Relaxed point defects in Ca2SiO4 (Pnma)

Each is one defect in a periodic cell, named by the atoms that it adds and removes. Nearby atoms may have rearranged, and its site needn't be the most stable one. Unless it was free, the lattice is the bulk crystal's, which may come from another functional.

One interstitial O atom (Ca32O65Si16, charge -1, atomic moments summing to 0.9 μB), loosely relaxed in r2SCAN:
113
Lattice="0 -6.7476 -10.1515 0 6.7476 -10.1515 11.2065 -6.7476 0" pbc="T T T"
Ca 8.771 -5.06 -17.767
Ca 5.632 -3.389 -17.756
Ca 2.442 -1.701 -17.835
O 9.372 -7.126 -16.761
O 0.415 -1.705 -16.759
O 6.774 -5.062 -16.541
O 1.038 1.685 -16.518
O 3.777 -3.006 -16.283
O 6.023 -1.675 -16.259
O 3.759 -0.376 -16.279
Si 4.498 -1.69 -15.614
Ca 11.188 -6.756 -15.252
Ca 3.135 -5.062 -15.241
Ca 8.049 -1.701 -15.185
Si 6.762 -5.061 -14.912
O 5.223 -5.061 -14.385
O 7.451 -6.377 -14.212
O 7.453 -3.745 -14.214
O 10.135 -8.411 -13.957
O 4.521 -1.68 -13.988
O 1.735 -3.618 -13.788
O 10.741 -5.062 -13.732
O 1.795 0.379 -13.742
O 1.794 2.992 -13.743
Si 1.05 1.686 -13.075
Si 1.289 -5.062 -13.026
Ca 5.374 -6.663 -12.727
O 3.164 -5.056 -12.678
Ca 5.365 -3.465 -12.723
Ca 2.422 -1.639 -12.743
Ca 5.649 -0.018 -12.719
Ca 8.697 -5.058 -12.64
Si 10.103 -8.416 -12.333
Si 10.103 -1.705 -12.334
O 9.353 -9.725 -11.679
O 9.37 -7.102 -11.664
O 9.371 -3.019 -11.663
O 0.412 -1.662 -11.669
O 9.352 -0.397 -11.681
O 0.412 5.036 -11.67
O 0.939 -5.06 -11.409
O 6.56 -5.063 -11.442
O 1.027 1.686 -11.449
O 6.665 1.686 -11.438
O 6.008 -8.386 -11.229
O 6.007 -1.738 -11.229
O 3.828 -0.298 -11.206
O 3.828 3.673 -11.203
O 3.677 -7.222 -11.131
O 3.672 -2.897 -11.127
Si 4.513 -8.487 -10.528
Si 4.512 -1.633 -10.527
Ca 3.097 -5.06 -10.289
Ca 11.193 -10.119 -10.174
Ca 11.18 -6.74 -10.159
Ca 11.18 -3.381 -10.16
Ca 3.149 1.687 -10.205
Ca 8.029 -8.418 -10.14
Ca 8.028 -1.704 -10.142
Si 6.631 -5.061 -9.818
Si 6.692 1.687 -9.813
O 7.43 -10.49 -9.16
O 7.385 -6.368 -9.158
O 7.386 -3.753 -9.159
O 7.429 0.368 -9.159
O 5.121 -5.06 -9.146
O 5.181 1.687 -9.131
O 4.587 -8.493 -8.901
O 10.134 -8.42 -8.89
O 10.134 -1.699 -8.89
O 4.586 -1.626 -8.901
O 10.775 -11.809 -8.656
O 1.801 0.374 -8.664
O 1.801 2.999 -8.665
O 1.809 -6.386 -8.644
O 10.749 -5.06 -8.646
O 1.809 -3.736 -8.643
Si 1.087 -5.061 -7.996
Si 1.067 1.687 -7.991
Ca 2.442 -1.674 -7.682
Ca 5.57 -6.751 -7.643
Ca 8.716 -5.06 -7.594
Ca 5.57 -3.369 -7.645
Ca 5.631 0.014 -7.604
Si 10.102 -8.42 -7.264
Si 10.103 -1.701 -7.264
O 9.372 -9.742 -6.609
O 9.349 -7.113 -6.608
O 9.349 -3.006 -6.607
O 0.414 -1.669 -6.607
O 6.63 -5.06 -6.364
O 1.032 1.686 -6.372
O 3.76 -3.001 -6.127
O 6.023 -1.699 -6.108
O 3.777 -0.37 -6.131
Si 4.498 -1.687 -5.463
Ca 11.186 -10.115 -5.101
Ca 11.162 -6.719 -5.057
Ca 3.138 -5.062 -5.133
Ca 11.161 -3.403 -5.058
Ca 8.049 -1.672 -5.033
Si 6.697 -5.06 -4.738
O 7.449 -6.369 -4.084
O 5.181 -5.062 -4.072
O 7.448 -3.751 -4.084
O 10.135 -8.458 -3.807
O 4.521 -1.695 -3.837
O 1.736 0.242 -3.637
O 10.866 -5.06 -3.54
Ca 5.646 -3.359 -2.567
Ca 2.423 -1.736 -2.592
Ca 8.833 -5.06 -2.527
Ca 11.193 -6.748 -0.024

One interstitial Ca atom (Ca33O64Si16, charge +2), loosely relaxed in r2SCAN:
113
Lattice="0 -6.7476 -10.1515 0 6.7476 -10.1515 11.2065 -6.7476 0" pbc="T T T"
Ca 2.476 -1.688 -18.086
Ca 8.74 -5.024 -17.76
Ca 5.638 -3.379 -17.804
O 9.335 -7.138 -16.819
O 0.426 -1.687 -16.619
O 6.67 -5.018 -16.497
O 1.009 1.635 -16.493
O 6.098 -1.687 -16.265
O 3.746 -2.953 -16.245
O 3.745 -0.424 -16.244
Si 4.623 -1.688 -15.617
Ca 3.164 -5.105 -15.322
Ca 10.832 -6.595 -15.228
Ca 8.13 -1.689 -15.15
Ca 2.047 -1.685 -15.069
Si 6.709 -5.03 -14.872
O 7.474 -6.342 -14.232
O 5.181 -5.045 -14.23
O 7.423 -3.716 -14.185
O 4.446 -1.688 -13.992
O 10.147 -8.435 -13.949
O 1.708 -3.58 -13.78
O 1.709 0.205 -13.779
O 10.769 -5.02 -13.664
O 1.901 2.871 -13.713
Si 1.095 -4.97 -13.065
Si 1.095 1.595 -13.064
Ca 5.608 -6.737 -12.714
Ca 5.611 -3.373 -12.691
Ca 5.61 -0.002 -12.692
Ca 8.728 -5.025 -12.598
Si 10.076 -8.435 -12.315
Ca 2.438 -1.692 -12.286
Si 10.161 -1.688 -12.324
O 9.343 -9.756 -11.674
O 9.343 -7.114 -11.675
O 9.422 -2.995 -11.655
O 9.422 -0.38 -11.656
O 0.482 5.06 -11.682
O 0.367 -1.688 -11.603
O 6.624 -5.054 -11.422
O 1.106 -4.937 -11.444
O 1.105 1.562 -11.443
O 6.623 1.679 -11.423
O 6.047 -8.435 -11.218
O 3.782 -7.123 -11.182
O 6.116 -1.687 -11.189
O 3.781 3.749 -11.18
O 3.865 -2.998 -11.091
O 3.863 -0.379 -11.093
Si 4.543 -8.435 -10.548
Si 4.646 -1.687 -10.454
Ca 0.039 -6.716 -10.208
Ca 3.161 -5.056 -10.176
Ca 3.161 1.679 -10.177
Ca 0.039 3.342 -10.206
Ca 11.128 -10.133 -10.11
Ca 8.039 -8.433 -10.111
Ca 11.128 -6.74 -10.109
Ca 8.12 -1.688 -10.08
Si 6.682 -5.053 -9.798
Si 6.682 1.679 -9.799
O 7.422 -10.494 -9.149
O 7.422 -6.375 -9.146
O 5.176 -5.057 -9.112
O 7.439 -3.751 -9.143
O 7.439 0.377 -9.143
O 5.175 1.682 -9.113
O 4.595 -8.434 -8.915
O 10.318 -1.686 -8.881
O 10.134 -8.436 -8.849
O 4.667 -1.686 -8.842
O 10.763 -11.842 -8.643
O 1.827 -6.369 -8.65
O 10.763 -5.029 -8.643
O 1.799 -3.751 -8.62
O 1.798 0.375 -8.619
O 1.827 2.994 -8.649
Si 1.066 -5.071 -7.97
Si 1.066 1.695 -7.97
Ca 5.637 -6.742 -7.651
Ca 2.478 -1.688 -7.69
Ca 8.741 -5.098 -7.605
Ca 5.653 -3.381 -7.593
Ca 5.654 0.007 -7.591
Si 10.142 -1.687 -7.274
Si 10.145 -8.436 -7.224
O 9.337 -2.984 -6.667
O 9.426 -9.758 -6.555
O 9.425 -7.114 -6.555
O 0.47 -1.688 -6.587
O 6.67 -5.104 -6.346
O 1.009 1.735 -6.341
O 3.776 -3 -6.113
O 6.031 -1.687 -6.087
O 3.776 -0.375 -6.114
Si 4.509 -1.687 -5.448
Ca 3.164 -5.017 -5.172
Ca 10.834 -3.529 -5.076
Ca 0.071 -3.357 -5.062
Ca 0.068 -0.02 -5.061
Ca 8.003 -1.689 -5.041
Si 6.708 -5.093 -4.721
O 5.18 -5.078 -4.079
O 7.471 -3.78 -4.08
O 7.423 -6.407 -4.034
O 10.218 -8.437 -3.796
O 4.549 -1.686 -3.823
O 1.9 0.501 -3.561
O 10.769 -5.103 -3.513
Ca 5.606 -3.385 -2.563
Ca 2.488 -1.687 -2.601
Ca 8.727 -5.097 -2.448

One interstitial Si atom (Ca32O64Si17, charge +4), loosely relaxed in r2SCAN:
113
Lattice="0 -6.7476 -10.1515 0 6.7476 -10.1515 11.2065 -6.7476 0" pbc="T T T"
Ca 2.504 -1.512 -18.121
Ca 5.752 -3.405 -17.858
Ca 8.817 -5.106 -17.733
O 9.697 -7.213 -16.716
O 6.649 -5.097 -16.484
O 1.025 1.674 -16.548
O 0.629 -2.109 -16.391
O 3.637 -0.392 -16.313
O 5.742 -1.908 -16.191
O 3.163 -2.933 -15.98
Si 1.574 -3.289 -15.745
Si 4.289 -1.644 -15.516
Ca 8.014 -8.11 -15.312
Ca 11.175 -3.424 -15.217
Ca 8.011 -1.713 -15.205
Ca 0.134 -0.013 -15.146
Si 6.709 -4.999 -14.859
O 7.44 -6.299 -14.177
O 5.193 -5.012 -14.186
O 7.435 -3.694 -14.2
O 1.368 -3.607 -14.134
O 10.002 -8.182 -13.916
O 4.359 -1.669 -13.917
O 10.817 -5.1 -13.67
O 1.905 0.394 -13.681
O 1.831 3.013 -13.711
Si 0.972 -5.063 -13.168
Si 1.132 1.695 -13.021
Ca 5.657 -6.736 -12.653
Ca 5.637 -3.342 -12.669
Ca 5.508 0.007 -12.694
Ca 8.771 -5.047 -12.608
Ca 2.424 -1.569 -12.578
Si 10.06 -8.309 -12.292
Si 10.143 -1.734 -12.315
O 9.398 -9.753 -11.844
O 0.383 -1.597 -11.679
O 0.477 5.079 -11.712
O 1.136 -4.866 -11.593
O 9.454 -3.051 -11.617
O 9.398 -0.465 -11.571
O 9.337 -7.069 -11.521
O 6.644 -5.059 -11.406
O 6.591 1.632 -11.4
O 1.117 1.663 -11.393
O 6.079 -8.44 -11.188
O 3.794 -7.142 -11.171
O 3.793 -2.995 -11.21
O 6.056 -1.67 -11.177
O 3.836 3.73 -11.214
O 3.783 -0.383 -11.108
Si 4.563 -8.453 -10.543
Si 4.546 -1.713 -10.499
Ca 11.197 -10.088 -10.207
Ca 0.042 -6.737 -10.191
Ca 3.181 -5.021 -10.231
Ca 3.231 1.697 -10.224
Ca 0.092 3.361 -10.207
Ca 8.063 -8.448 -10.08
Ca 8.058 -1.776 -10.096
Ca 0.013 0.024 -10.075
Si 6.683 -5.109 -9.784
Si 6.706 1.617 -9.78
O 7.487 -10.566 -9.158
O 7.405 -6.432 -9.112
O 5.17 -5.12 -9.111
O 7.447 -3.807 -9.119
O 7.466 0.311 -9.126
O 5.205 1.653 -9.092
O 4.603 -8.478 -8.905
O 10.174 -8.443 -8.881
O 4.589 -1.767 -8.883
O 10.765 -11.79 -8.717
O 1.813 -6.309 -8.715
O 1.798 -3.715 -8.695
O 10.597 -1.769 -8.725
O 1.946 3.08 -8.642
O 10.877 -4.997 -8.524
O 1.922 0.427 -8.504
Si 1.061 -5.013 -8.021
Si 1.209 1.782 -8.007
Ca 2.472 -1.764 -7.685
Ca 5.609 -0.076 -7.672
Ca 5.609 -6.797 -7.59
Ca 8.753 -5.142 -7.632
Ca 5.642 -3.452 -7.616
Si 10.123 -8.473 -7.258
Si 10.283 -1.859 -7.159
O 9.354 -9.774 -6.611
O 9.393 -7.148 -6.587
O 9.388 -3.069 -6.576
O 0.433 -1.725 -6.585
O 6.717 -5.17 -6.337
O 1.272 1.993 -6.306
O 3.817 -0.511 -6.182
O 3.831 -3.088 -6.118
O 6.079 -1.745 -6.133
Si 4.571 -1.79 -5.467
Ca 11.149 -6.853 -5.083
Ca 3.149 -5.032 -5.12
Ca 3.376 1.273 -5.097
Si 6.732 -5.13 -4.716
Ca 9.798 -3.529 -4.408
O 5.216 -5.03 -4.077
O 7.581 -3.84 -4.097
O 7.397 -6.456 -3.998
O 10.118 -8.461 -3.79
O 4.601 -1.668 -3.848
O 1.85 0.489 -3.671
O 10.644 -5.304 -3.486
Ca 5.681 -3.361 -2.562
Ca 2.51 -1.723 -2.597
Ca 8.631 -5.293 -2.268

One interstitial Si atom (Ca32O64Si17, charge +3, atomic moments summing to 0.5 μB), loosely relaxed in r2SCAN:
113
Lattice="0 -6.7476 -10.1515 0 6.7476 -10.1515 11.2065 -6.7476 0" pbc="T T T"
Ca 2.536 -1.528 -18.105
Ca 5.734 -3.416 -17.848
Ca 8.815 -5.111 -17.733
O 9.672 -7.177 -16.746
O 0.637 -2.013 -16.738
O 6.654 -5.099 -16.489
O 1.034 1.663 -16.541
O 3.697 -0.331 -16.311
O 5.751 -1.904 -16.201
O 3.145 -2.843 -15.999
Si 1.504 -3.11 -15.604
Si 4.294 -1.621 -15.523
Ca 8.025 -8.101 -15.339
Ca 11.161 -3.452 -15.219
Ca 8.005 -1.719 -15.202
Ca 0.177 -0.096 -15.183
Si 6.689 -5.006 -14.864
O 7.416 -6.308 -14.178
O 5.17 -5.011 -14.205
O 7.423 -3.705 -14.203
O 1.776 -3.851 -13.979
O 9.97 -8.194 -13.903
O 4.398 -1.641 -13.92
O 10.811 -5.154 -13.698
O 1.921 0.38 -13.678
O 1.807 2.992 -13.71
Si 1.069 -5.153 -13.127
Si 1.116 1.663 -13.03
Ca 5.627 -6.733 -12.667
Ca 5.623 -3.341 -12.674
Ca 5.507 0.02 -12.678
Ca 8.768 -5.07 -12.625
Ca 2.426 -1.632 -12.629
Si 10.061 -8.314 -12.28
Si 10.131 -1.746 -12.33
O 9.39 -9.742 -11.794
O 9.424 -3.062 -11.651
O 0.392 -1.611 -11.681
O 0.457 5.049 -11.709
O 9.388 -0.466 -11.606
O 9.356 -7.063 -11.505
O 1.141 -5.001 -11.528
O 6.633 -5.064 -11.408
O 6.623 1.639 -11.403
O 1.091 1.652 -11.401
O 6.101 -8.426 -11.198
O 3.799 -7.16 -11.163
O 3.788 -3.01 -11.197
O 6.039 -1.667 -11.17
O 3.754 -0.393 -11.11
Si 4.588 -8.462 -10.545
Si 4.527 -1.714 -10.497
Ca 3.18 -5.046 -10.214
Ca 0.014 -3.364 -10.216
Ca 3.202 1.699 -10.212
Ca 0.045 3.352 -10.205
Ca 8.077 -8.448 -10.069
Ca 8.073 -1.765 -10.086
Ca 0.038 0.024 -10.048
Si 6.679 -5.107 -9.785
Si 6.707 1.624 -9.781
O 7.474 -10.556 -9.15
O 7.418 -6.421 -9.115
O 5.17 -5.125 -9.102
O 7.433 -3.8 -9.124
O 7.455 0.318 -9.119
O 5.197 1.654 -9.111
O 4.644 -8.482 -8.909
O 10.194 -8.452 -8.878
O 4.567 -1.758 -8.876
O 10.334 -1.75 -8.855
O 10.767 -11.789 -8.712
O 1.801 -6.331 -8.709
O 1.81 -3.726 -8.678
O 1.926 3.101 -8.702
O 10.868 -4.974 -8.508
O 1.911 0.478 -8.412
Si 1.063 -5.028 -8.014
Si 1.193 1.857 -7.95
Ca 2.463 -1.745 -7.655
Ca 5.582 -0.06 -7.663
Ca 5.631 -6.794 -7.583
Ca 8.753 -5.113 -7.632
Ca 5.631 -3.443 -7.614
Si 10.123 -8.475 -7.254
Si 10.25 -1.816 -7.247
O 9.341 -9.771 -6.612
O 9.388 -7.147 -6.595
O 9.359 -3.016 -6.604
O 0.426 -1.736 -6.571
O 6.723 -5.156 -6.333
O 1.233 2.131 -6.264
O 3.819 -3.066 -6.111
O 6.068 -1.732 -6.133
O 3.811 -0.477 -6.141
Si 4.564 -1.768 -5.454
Ca 11.153 -6.846 -5.075
Ca 3.154 -5.021 -5.11
Ca 3.274 1.341 -5.062
Si 6.745 -5.123 -4.712
Ca 9.844 -3.529 -4.474
O 5.233 -5.012 -4.068
O 7.616 -3.845 -4.099
O 7.403 -6.455 -4.001
O 10.111 -8.47 -3.806
O 4.613 -1.692 -3.834
O 1.827 0.301 -3.629
O 10.724 -5.252 -3.486
Ca 5.72 -3.352 -2.559
Ca 2.502 -1.762 -2.584
Ca 8.669 -5.272 -2.289
O 3.875 -3.037 -1.059
Ca 0.025 -0.005 -0.043

O in place of one Ca atom (Ca31O65Si16, charge -2), loosely relaxed in r2SCAN:
112
Lattice="0 -6.7476 -10.1515 0 6.7476 -10.1515 11.2065 -6.7476 0" pbc="T T T"
Ca 8.704 -5.15 -17.809
Ca 5.612 -3.369 -17.771
Ca 2.451 -1.695 -17.831
O 0.412 -1.714 -16.772
O 9.347 -7.177 -16.723
O 6.62 -5.08 -16.494
O 1.212 1.713 -16.436
O 3.811 -3.008 -16.272
O 6.055 -1.683 -16.266
O 3.792 -0.39 -16.222
Si 4.544 -1.702 -15.59
Ca 3.157 -5.064 -15.335
Ca 0.017 -0.009 -15.277
Ca 8.087 -1.693 -15.186
Si 6.682 -5.073 -14.87
O 7.424 -6.384 -14.208
O 5.166 -5.076 -14.204
O 7.424 -3.761 -14.215
O 4.602 -1.719 -13.966
O 10.193 -8.419 -13.949
O 1.859 -3.72 -13.868
O 10.782 -5.085 -13.752
O 1.822 0.343 -13.708
O 1.844 2.979 -13.713
Si 1.162 -5.02 -13.102
Si 1.084 1.671 -13.066
Ca 5.614 -6.769 -12.704
Ca 5.629 -3.398 -12.673
Ca 2.459 -1.735 -12.734
Ca 5.702 -0.047 -12.695
Ca 8.776 -5.06 -12.641
Si 10.097 -1.699 -12.382
Si 10.141 -8.446 -12.322
O 9.124 -0.493 -11.901
O 0.405 5.075 -11.791
O 9.363 -9.744 -11.691
O 9.4 -7.126 -11.665
O 9.418 -3.055 -11.694
O 0.441 -1.725 -11.65
O 1.268 -4.873 -11.522
O 6.663 -5.097 -11.422
O 1.033 1.678 -11.443
O 6.607 1.679 -11.413
O 6.062 -8.462 -11.193
O 3.829 -7.138 -11.208
O 3.811 -3.011 -11.2
O 6.061 -1.714 -11.166
O 3.814 -0.382 -11.205
O 3.787 3.738 -11.184
Si 4.543 -8.452 -10.532
Si 4.538 -1.699 -10.533
Ca 11.181 -10.31 -10.18
Ca 11.204 -6.763 -10.161
Ca 3.132 -5.118 -10.245
Ca 3.122 1.675 -10.245
Ca 0.047 3.532 -10.171
Ca 8.08 -8.469 -10.105
Ca 8.146 -1.626 -10.131
Si 6.695 -5.08 -9.795
Si 6.616 1.679 -9.79
O 10.147 -12.188 -9.468
O 7.357 -10.503 -9.137
O 7.422 -6.4 -9.128
O 5.174 -5.071 -9.149
O 7.426 -3.767 -9.139
O 7.293 0.344 -9.126
O 5.099 1.705 -9.123
O 10.168 -8.474 -8.892
O 4.581 -8.441 -8.907
O 4.54 -1.689 -8.906
O 10.002 -1.909 -8.816
O 10.783 -5.048 -8.683
O 1.882 -3.753 -8.659
O 1.826 0.364 -8.665
O 1.853 2.989 -8.653
O 2.098 -6.342 -8.503
O 10.862 -11.772 -8.197
Si 1.082 1.686 -8.014
Si 1.316 -5.086 -7.904
Ca 5.616 -3.368 -7.655
Ca 2.449 -1.702 -7.688
Ca 5.566 -6.734 -7.619
Ca 8.77 -5.04 -7.595
Ca 5.558 -0.004 -7.626
Si 10.12 -8.456 -7.267
Si 10.071 -1.758 -7.235
O 9.356 -9.752 -6.605
O 9.405 -7.119 -6.62
O 0.436 -1.706 -6.608
O 9.37 -3.053 -6.468
O 1.037 1.669 -6.388
O 6.637 -5.04 -6.345
O 3.798 -3.028 -6.117
O 6.041 -1.689 -6.116
O 3.767 -0.406 -6.116
Si 4.523 -1.711 -5.454
Ca 3.193 -5.078 -5.064
Ca 0.009 -3.394 -5.103
Ca 0.002 -0.014 -5.067
Ca 0.001 3.361 -5.08
Ca 8.063 -1.703 -4.999
Si 6.711 -5.054 -4.719
O 7.466 -6.366 -4.098
O 5.202 -5.091 -4.032
O 7.422 -3.741 -4.036
O 10.162 -8.492 -3.879
O 4.568 -1.706 -3.831
O 1.878 0.401 -3.625
O 10.818 -5.058 -3.547
Ca 2.415 -1.647 -2.557
Ca 5.601 -3.394 -2.545
Ca 8.803 -5.112 -2.428

O in place of one Ca atom (Ca31O65Si16, charge -4), loosely relaxed in r2SCAN:
112
Lattice="0 -6.7476 -10.1515 0 6.7476 -10.1515 11.2065 -6.7476 0" pbc="T T T"
Ca 8.826 -5.152 -17.87
Ca 5.569 -3.433 -17.81
Ca 2.464 -1.666 -17.818
O 0.439 -1.755 -16.756
O 9.398 -7.184 -16.711
O 6.644 -5.079 -16.468
O 1.266 1.682 -16.395
O 6.06 -1.714 -16.253
O 3.782 -3.009 -16.232
O 3.821 -0.395 -16.206
Si 4.556 -1.718 -15.575
Ca 3.152 -5.064 -15.3
Ca 0.081 -0.001 -15.304
Ca 8.098 -1.708 -15.172
Si 6.695 -5.071 -14.858
O 7.42 -6.387 -14.18
O 5.174 -5.059 -14.187
O 7.438 -3.763 -14.188
O 10.24 -8.344 -13.981
O 4.605 -1.729 -13.948
O 10.829 -5.095 -13.753
O 1.838 -3.75 -13.813
O 1.869 0.334 -13.692
O 1.878 2.975 -13.7
Si 1.124 -5.049 -13.061
Si 1.125 1.661 -13.052
Ca 5.601 -6.747 -12.687
Ca 8.808 -5.076 -12.652
Ca 5.659 -3.385 -12.661
Ca 2.45 -1.757 -12.706
Ca 5.698 -0.028 -12.668
Si 10.154 -8.379 -12.351
Si 10.105 -1.78 -12.412
O 9.034 -0.638 -12.031
O 9.246 -9.61 -11.828
O 0.394 5.091 -11.779
O 9.494 -7.035 -11.657
O 9.498 -3.144 -11.685
O 0.428 -1.783 -11.652
O 1.173 -4.936 -11.474
O 6.682 -5.087 -11.412
O 1.089 1.665 -11.429
O 6.523 1.683 -11.434
O 6.042 -8.419 -11.181
O 3.809 -7.105 -11.203
O 3.832 -3.035 -11.202
O 3.789 -0.418 -11.197
O 3.769 3.776 -11.185
O 6.066 -1.716 -11.148
Si 4.524 -8.42 -10.524
Si 4.541 -1.715 -10.524
O 8.78 -11.756 -10.24
Ca 10.781 -10.581 -10.211
Ca 3.083 -5.083 -10.183
Ca 3.279 1.678 -10.191
Ca 0.092 3.502 -10.171
Ca 8.073 -8.466 -10.104
Ca 8.164 -1.563 -10.113
Ca 0.09 -0.079 -10.145
Si 6.707 -5.065 -9.785
Si 7.074 1.709 -9.85
O 5.245 1.699 -9.162
O 7.434 -6.383 -9.117
O 5.188 -5.064 -9.141
O 7.441 -3.752 -9.13
O 7.301 -10.329 -8.995
O 7.3 0.254 -8.984
O 10.151 -8.493 -8.892
O 4.546 -8.414 -8.902
O 4.532 -1.709 -8.901
O 10.054 -1.892 -8.82
O 10.821 -5.072 -8.677
O 1.962 -3.75 -8.58
O 1.882 0.366 -8.633
O 1.89 2.987 -8.631
O 2.12 -6.334 -8.46
O 10.929 -11.801 -8.33
Si 1.119 1.681 -8
Si 1.265 -5.073 -7.892
Ca 2.467 -1.729 -7.679
Ca 5.551 0.06 -7.675
Ca 5.582 -6.755 -7.615
Ca 8.786 -5.053 -7.604
Ca 5.622 -3.351 -7.643
Si 10.128 -8.474 -7.268
Si 10.105 -1.762 -7.233
O 9.396 -9.767 -6.575
O 9.408 -7.134 -6.614
O 0.448 -1.689 -6.617
O 9.384 -3.059 -6.484
O 6.633 -5.043 -6.358
O 1.043 1.667 -6.371
O 3.824 -3.008 -6.089
O 6.052 -1.663 -6.11
O 3.759 -0.387 -6.084
Si 4.543 -1.68 -5.441
Ca 3.219 -5.076 -5.078
Ca 0.06 -3.432 -5.146
Ca 0 -0.031 -5.057
Ca 11.19 -3.392 -5.043
Ca 8.078 -1.686 -5.002
Si 6.707 -5.051 -4.726
O 7.44 -6.377 -4.122
O 7.414 -3.728 -4.076
O 5.204 -5.075 -4.026
O 10.228 -8.569 -3.906
O 4.58 -1.68 -3.815
O 1.863 0.387 -3.595
O 10.795 -5.086 -3.536
Ca 5.638 -3.385 -2.518
Ca 2.416 -1.655 -2.549
Ca 8.755 -5.146 -2.336

O in place of one Ca atom (Ca31O65Si16, charge -1, atomic moments summing to 0.9 μB), loosely relaxed in r2SCAN:
112
Lattice="0 -6.7476 -10.1515 0 6.7476 -10.1515 11.2065 -6.7476 0" pbc="T T T"
O 7.408 -3.781 -19.261
O 10.855 -5.445 -18.367
Ca 5.592 -3.364 -17.786
Ca 2.459 -1.716 -17.811
Ca 8.626 -5.159 -17.682
O 0.412 -1.678 -16.764
O 9.33 -7.169 -16.694
O 6.586 -5.076 -16.483
O 1.163 1.704 -16.456
O 3.815 -3.013 -16.268
O 6.057 -1.679 -16.282
O 3.786 -0.394 -16.21
Si 4.552 -1.704 -15.593
Ca 3.149 -5.072 -15.329
Ca 11.203 -6.755 -15.245
Ca 8.088 -1.708 -15.206
Si 6.659 -5.074 -14.857
O 7.424 -6.378 -14.21
O 5.15 -5.085 -14.185
O 7.405 -3.755 -14.223
O 10.165 -8.417 -13.964
O 4.617 -1.721 -13.969
O 1.849 -3.723 -13.849
O 10.778 -5.065 -13.744
O 1.816 0.366 -13.707
O 1.844 2.993 -13.708
Si 1.148 -5.037 -13.114
Si 1.08 1.689 -13.057
Ca 2.481 -1.704 -12.775
Ca 5.628 -6.789 -12.701
Ca 5.613 -3.404 -12.67
Ca 5.717 -0.057 -12.685
Ca 8.767 -5.029 -12.64
Si 10.11 -1.661 -12.355
Si 10.123 -8.415 -12.342
O 9.178 -0.434 -11.83
O 0.412 5.111 -11.771
O 9.396 -9.736 -11.687
O 9.374 -7.114 -11.671
O 9.417 -3.014 -11.687
O 0.443 -1.662 -11.699
O 1.238 -4.922 -11.524
O 6.664 -5.093 -11.424
O 1.028 1.709 -11.435
O 6.646 1.671 -11.403
O 6.067 -8.482 -11.182
O 3.84 -7.139 -11.212
O 3.775 -3.006 -11.193
O 3.812 -0.376 -11.213
O 3.781 3.737 -11.187
O 6.049 -1.729 -11.15
Si 4.543 -8.458 -10.532
Si 4.52 -1.698 -10.533
Ca 3.15 -5.127 -10.282
Ca 0.077 -3.44 -10.315
Ca 11.179 -6.716 -10.175
Ca 3.126 1.677 -10.241
Ca 0.054 3.564 -10.157
Ca 8.085 -8.469 -10.097
Ca 8.142 -1.655 -10.125
Si 6.697 -5.077 -9.797
Si 6.651 1.664 -9.78
O 10.215 -12.101 -9.415
O 5.172 -5.047 -9.158
O 7.412 -6.402 -9.125
O 7.438 -3.768 -9.143
O 7.325 0.335 -9.093
O 5.126 1.702 -9.135
O 10.223 -8.512 -8.914
O 4.571 -8.445 -8.907
O 4.514 -1.7 -8.905
O 10.035 -1.808 -8.822
O 10.774 -5.023 -8.688
O 1.707 -3.753 -8.68
O 1.808 0.366 -8.672
O 1.859 2.994 -8.651
O 2.196 -6.324 -8.494
Si 1.075 1.694 -8.021
Si 1.357 -5.119 -7.899
Ca 2.442 -1.686 -7.682
Ca 5.542 -6.723 -7.627
Ca 8.764 -5.057 -7.594
Ca 5.642 -3.361 -7.65
Ca 5.533 -0.01 -7.63
Si 10.155 -8.49 -7.287
Si 10.072 -1.732 -7.231
O 9.393 -7.177 -6.654
O 9.432 -9.827 -6.643
O 0.452 -1.708 -6.594
O 9.377 -3.047 -6.499
O 1.027 1.674 -6.395
O 6.641 -5.049 -6.343
O 3.789 -3.043 -6.135
O 6.028 -1.69 -6.115
O 3.752 -0.414 -6.118
Si 4.508 -1.722 -5.459
Ca 11.189 -6.754 -5.079
Ca 3.192 -5.081 -5.055
Ca 0.035 -3.36 -5.057
Ca 0.003 3.371 -5.093
Ca 8.05 -1.716 -5.007
Si 6.713 -5.071 -4.717
O 7.476 -6.383 -4.101
O 5.205 -5.111 -4.029
O 7.426 -3.758 -4.032
O 10.144 -8.463 -3.852
O 4.559 -1.727 -3.834
O 10.809 -5.05 -3.568
O 1.858 0.389 -3.643
Ca 2.42 -1.636 -2.559
Ca 8.797 -5.091 -2.464
Ca 5.594 -3.411 -2.537
